Relaxed surfaces of ZrO (P-62m)

Miller indices refer to the conventional cell with roughly a = 5.2 Å, c = 3.2 Å. A slab's termination, or an adsorbate's site, needn't be the most stable one. Unless it was free, the lattice is the bulk crystal's, which may come from another functional.

A (11-22) slab (24 O and 24 Zr atoms), relaxed in r2SCAN+rVV10 with the first 18 atoms held:
48
Lattice="6.1583 0 0 0 9.1257 0 0 0 26.2103" pbc="T T F"
O 4.217 1.855 11.592
O 4.217 7.271 11.592
O 3.723 4.563 11.891
Zr 3.301 0 12.146
Zr 0.222 1.521 12.146
Zr 0.222 7.605 12.146
O 1.964 2.708 12.956
O 1.964 6.418 12.956
O 1.469 0 13.255
Zr 4.127 3.042 13.51
Zr 1.048 4.563 13.51
Zr 4.127 6.084 13.51
O 5.868 1.855 14.319
O 5.868 7.271 14.319
O 5.374 4.563 14.619
Zr 4.952 0 14.874
Zr 1.873 1.521 14.874
Zr 1.873 7.605 14.874
O 5.041 2.824 7.684
O 5.041 6.302 7.684
Zr 0.863 3.043 8.117
Zr 0.863 6.083 8.117
Zr 4.071 4.563 8.158
O 2.577 1.874 8.851
O 2.577 7.252 8.851
O 2.195 4.563 9.212
Zr 1.674 0 9.414
Zr 4.7 1.565 9.387
Zr 4.7 7.561 9.387
O 0.319 2.726 10.227
O 0.319 6.399 10.227
O 5.982 0 10.514
Zr 2.492 3.031 10.792
Zr 5.583 4.563 10.82
Zr 2.492 6.094 10.792
O 3.577 2.72 15.675
O 3.577 6.406 15.675
O 3.173 0 15.995
Zr 2.606 4.563 16.175
Zr 5.807 3.022 16.271
Zr 5.807 6.103 16.271
O 1.359 1.827 17.037
O 1.359 7.299 17.037
O 0.815 4.563 17.125
Zr 0.346 0 17.541
Zr 3.454 1.45 17.596
Zr 3.454 7.675 17.596
O 4.632 0 18.497

A (11-21) slab (18 O and 18 Zr atoms), relaxed in r2SCAN+rVV10 with the first 12 atoms held:
36
Lattice="6.1583 0 0 -0.6031 6.1287 0 0 0 26.1696" pbc="T T F"
Zr 2.476 0.467 11.562
Zr 0.222 2.51 11.562
O 4.639 1.086 11.752
O 0.626 4.723 11.752
O 2.385 2.632 12.197
Zr 4.952 5.463 12.577
Zr 4.127 2.288 13.592
Zr 1.873 4.331 13.592
O 2.88 0.415 13.782
O 0.131 2.907 13.782
O 4.036 4.453 14.228
Zr 1.048 1.156 14.608
Zr 4.761 2.983 7.608
Zr 2.502 5.03 7.608
O 3.582 1.155 7.696
O 0.798 3.678 7.696
O 4.596 5.07 8.213
Zr 1.736 1.916 8.498
Zr 4.753 0.682 9.53
Zr 0.213 4.797 9.53
O 5.127 2.898 9.736
O 2.382 5.386 9.736
O 0.761 0.84 10.114
Zr 3.307 3.648 10.552
Zr 4.12 0.011 15.616
Zr -0.392 4.102 15.616
O 4.48 2.238 15.812
O 1.789 4.678 15.812
O 0.132 0.145 16.276
Zr 2.664 2.94 16.753
Zr 5.774 1.884 17.624
Zr 1.309 5.93 17.624
O 4.024 0.397 17.781
O 0.001 4.044 17.781
O 1.62 1.787 18.143
Zr 4.372 4.823 18.449

A (31-40) slab (27 O and 27 Zr atoms), relaxed in r2SCAN+rVV10 with the first 23 atoms held:
54
Lattice="3.1883 0 0 0 18.9967 0 0 0 26.863" pbc="T T F"
O 0 4.497 11.256
O 0 15.937 11.297
Zr 1.594 17.535 11.348
O 0 13.175 11.492
Zr 0 6.576 11.77
Zr 1.594 14.613 12.192
O 0 9.611 12.521
O 0 2.055 12.562
Zr 1.594 3.653 12.614
O 0 18.29 12.758
Zr 0 11.69 13.035
Zr 1.594 0.731 13.457
O 0 7.17 13.828
O 0 14.726 13.787
Zr 1.594 8.768 13.879
O 0 4.407 14.023
Zr 0 16.805 14.301
Zr 1.594 5.845 14.723
O 0 0.844 15.052
O 0 12.284 15.093
Zr 1.594 13.882 15.145
O 0 9.522 15.289
Zr 0 2.923 15.566
O 0 0.52 7.493
Zr 1.594 1.989 7.66
O 0 16.765 7.819
Zr 1.594 18.097 8.359
O 0 5.716 8.786
O 0 13.309 8.835
O 0 2.918 8.874
Zr 1.594 7.168 8.948
Zr 0 15.302 9.257
Zr 1.594 4.354 9.653
O 0 10.846 10.019
Zr 1.594 12.456 10.012
O 0 18.359 9.989
O 0 8.111 10.143
Zr 0 1.436 10.497
Zr 1.594 9.548 10.931
Zr 1.594 10.944 16.055
O 0 6.001 16.282
O 0 17.369 16.341
Zr 1.594 18.96 16.381
O 0 14.611 16.581
Zr 0 8.03 16.851
Zr 1.594 16.062 17.372
O 0 11.143 17.521
Zr 1.594 5.068 17.586
O 0 0.706 17.752
Zr 0 13.073 18.018
O 0 3.661 18.153
Zr 1.594 2.165 18.397
O 0 16.322 18.787
Zr 0 18.287 19.285

A (10-10) slab (9 O and 9 Zr atoms), relaxed in r2SCAN+rVV10 with the first 6 atoms held:
18
Lattice="3.1883 0 0 0 5.2687 0 0 0 27.1676" pbc="T T F"
O 0 0.493 12.063
Zr 0 2.634 12.063
Zr 1.594 0 13.584
O 0 3.705 13.918
O 0 1.071 14.771
Zr 1.594 2.634 15.105
O 0 3.201 7.595
Zr 0 5.206 7.552
Zr 1.594 2.648 8.943
O 0 1.058 9.333
O 0 3.703 10.226
Zr 1.594 5.262 10.545
Zr 0 0.006 16.636
O 0 3.132 16.634
Zr 1.594 2.638 18.147
O 0 1.082 18.554
O 0 3.745 19.346
Zr 1.594 5.184 19.528

A (10-10) slab (9 O and 9 Zr atoms), relaxed in r2SCAN+rVV10:
18
Lattice="3.1883 0 0 0 5.2687 0 0 0 27.835" pbc="T T F"
O 0 4.033 7.421
Zr 1.594 5.108 7.951
Zr 0 2.628 9.231
O 0 0.501 9.407
Zr 1.594 5.246 10.902
O 0 3.642 11.163
O 0 1.046 12.075
Zr 1.594 2.606 12.386
O 0 3.098 13.918
Zr 0 5.239 13.918
Zr 1.594 2.606 15.449
O 0 1.046 15.76
O 0 3.642 16.672
Zr 1.594 5.246 16.933
O 0 0.501 18.428
Zr 0 2.628 18.604
Zr 1.594 5.108 19.884
O 0 4.033 20.414

A (21-31) slab (21 O and 21 Zr atoms), relaxed in r2SCAN+rVV10 with the first 14 atoms held:
42
Lattice="6.1583 0 0 1.0475 8.2051 0 0 0 25.3655" pbc="T T F"
O 2.88 2.209 11.181
Zr 2.476 0.017 11.545
Zr 1.048 3.13 11.798
O 4.639 0.293 12.131
Zr 5.777 6.243 12.051
O 1.782 6.89 12.082
O 4.53 4.476 12.698
Zr 4.127 2.285 13.062
Zr 2.698 5.397 13.315
Zr 0.222 0.305 13.568
O 2.385 0.952 13.599
O 6.29 2.56 13.648
O 6.181 6.743 14.215
Zr 5.777 4.552 14.579
O 2.927 0.042 7.658
O 0.904 1.843 7.725
Zr 1.908 7.729 7.701
O 6.836 6.008 8.063
Zr 6.447 3.619 8.567
Zr 5.011 6.884 8.788
Zr 2.605 1.731 8.986
O 4.673 2.455 9.08
O 2.334 3.921 9.098
O 1.258 0.026 9.742
Zr 1.863 5.968 10.014
Zr 5.558 0.909 10.281
Zr 4.096 4.002 10.522
O 6.267 4.629 10.549
O 4.043 6.241 10.583
Zr 4.345 7.649 14.859
Zr 1.874 2.565 15.051
O 4.041 3.221 15.106
O 1.78 4.817 15.186
O 0.635 0.819 15.753
Zr 1.214 6.813 16.143
Zr 4.973 1.755 16.359
Zr 3.568 4.858 16.568
O 5.691 5.442 16.614
O 3.312 7.024 16.713
O 2.262 2.962 17.174
Zr 2.09 0.77 17.439
Zr 6.638 3.898 17.645
